Relaxed structures: I4/mmm SrO2(001) on R-3c AlF3(01-12)

2 cells of SrO2(001) on 1 of AlF3(01-12), with [1-10] along [2-1-10]; the film is strained by +0.1% and −4.0% in the plane and +1.5% along its normal. The learned potential PET-MAD placed the film on the substrate, for up to three pairs of terminations. DFT then relaxed up to 6 Å on each side of the interface, with the rest of the substrate held and the rest of the film rigid, and the same atoms of each slab alone.

The interface (12 Al, 36 F, 24 O and 12 Sr atoms), relaxed in r2SCAN+rVV10:
84
Lattice="4.7951 0 0 0 4.9969 0 0 0 56" pbc="T T F"
F 4.311 1.122 7.49
F 1.106 4.502 8.816
F 1.519 2.048 8.871
Al 0.034 0.986 9.071
Al 2.393 3.463 9.42
F 3.426 4.879 9.533
F 3.85 2.482 9.582
F 0.468 0.884 10.925
F 1.852 3.39 11.064
F 3.352 1.811 12.366
F 3.835 4.304 12.363
Al 0.007 0.793 12.685
Al 2.402 3.288 12.764
F 0.957 2.273 13.082
F 1.441 4.771 13.082
F 4.311 0.692 14.461
F 2.882 3.191 14.461
F 1.441 1.61 15.84
F 0.957 4.108 15.84
Al 0 0.593 16.19
Al 2.398 3.092 16.19
F 3.839 2.075 16.539
F 3.354 4.573 16.539
F 0.484 0.494 17.918
F 1.913 2.993 17.918
F 3.354 1.412 19.297
F 3.839 3.911 19.297
Al 0 0.395 19.647
Al 2.398 2.894 19.647
F 0.957 1.877 19.996
F 1.441 4.376 19.996
F 4.311 0.297 21.375
F 2.882 2.795 21.375
F 1.462 1.217 22.746
F 0.972 3.704 22.754
Al 0.018 0.197 23.073
Al 2.41 2.693 23.145
F 3.858 1.673 23.466
F 3.379 4.176 23.468
F 0.572 0.1 24.774
F 1.93 2.596 24.895
F 3.382 1.014 26.229
F 3.785 3.612 26.237
Al 0.029 0.019 26.424
Al 2.391 2.502 26.715
F 0.934 1.419 26.971
F 1.312 3.96 27.007
F 2.992 2.401 28.269
O 0.731 2.383 30.09
O 3.144 4.885 30.053
Sr 3.133 2.387 30.792
Sr 0.751 4.884 30.964
O 0.733 2.387 31.592
O 3.154 4.887 31.559
O 3.139 2.388 33.461
O 0.746 4.885 33.467
Sr 0.743 2.386 34.196
Sr 3.142 4.885 34.209
O 3.141 2.386 34.954
O 0.744 4.884 34.954
O 0.743 2.387 36.82
O 3.141 4.885 36.82
Sr 3.141 2.388 37.572
Sr 0.744 4.886 37.572
O 0.744 2.386 38.323
O 3.141 4.884 38.323
O 3.141 2.387 40.189
O 0.743 4.885 40.189
Sr 0.744 2.388 40.941
Sr 3.141 4.886 40.941
O 3.141 2.386 41.692
O 0.744 4.884 41.692
O 0.743 2.387 43.558
O 3.141 4.885 43.558
Sr 3.136 2.388 44.3
Sr 0.738 4.886 44.3
O 0.739 2.386 45.052
O 3.137 4.885 45.052
O 3.144 2.384 46.933
O 0.746 4.883 46.933
Sr 0.745 2.38 47.648
Sr 3.143 4.878 47.648
O 3.143 2.378 48.443
O 0.745 4.876 48.443

The strained slab of I4/mmm SrO2(001) alone (24 O and 12 Sr atoms), relaxed in r2SCAN+rVV10:
36
Lattice="4.7951 0 0 0 4.9969 0 0 0 32" pbc="T T F"
O 0.746 2.381 6.833
O 3.144 4.88 6.833
Sr 3.144 2.382 7.631
Sr 0.746 4.881 7.633
O 0.746 2.382 8.338
O 3.144 4.881 8.338
O 3.143 2.387 10.209
O 0.745 4.885 10.209
Sr 0.746 2.386 10.949
Sr 3.143 4.884 10.949
O 3.143 2.384 11.699
O 0.746 4.883 11.699
O 0.745 2.385 13.564
O 3.143 4.883 13.564
Sr 3.143 2.386 14.317
Sr 0.746 4.884 14.317
O 0.746 2.384 15.068
O 3.143 4.883 15.068
O 3.143 2.385 16.933
O 0.745 4.883 16.933
Sr 0.746 2.386 17.686
Sr 3.143 4.884 17.686
O 3.143 2.384 18.437
O 0.746 4.883 18.437
O 0.745 2.385 20.302
O 3.143 4.883 20.302
Sr 3.138 2.386 21.045
Sr 0.74 4.884 21.045
O 0.741 2.385 21.796
O 3.139 4.883 21.796
O 3.146 2.382 23.677
O 0.748 4.881 23.677
Sr 0.747 2.378 24.392
Sr 3.145 4.876 24.392
O 3.145 2.376 25.187
O 0.747 4.874 25.187
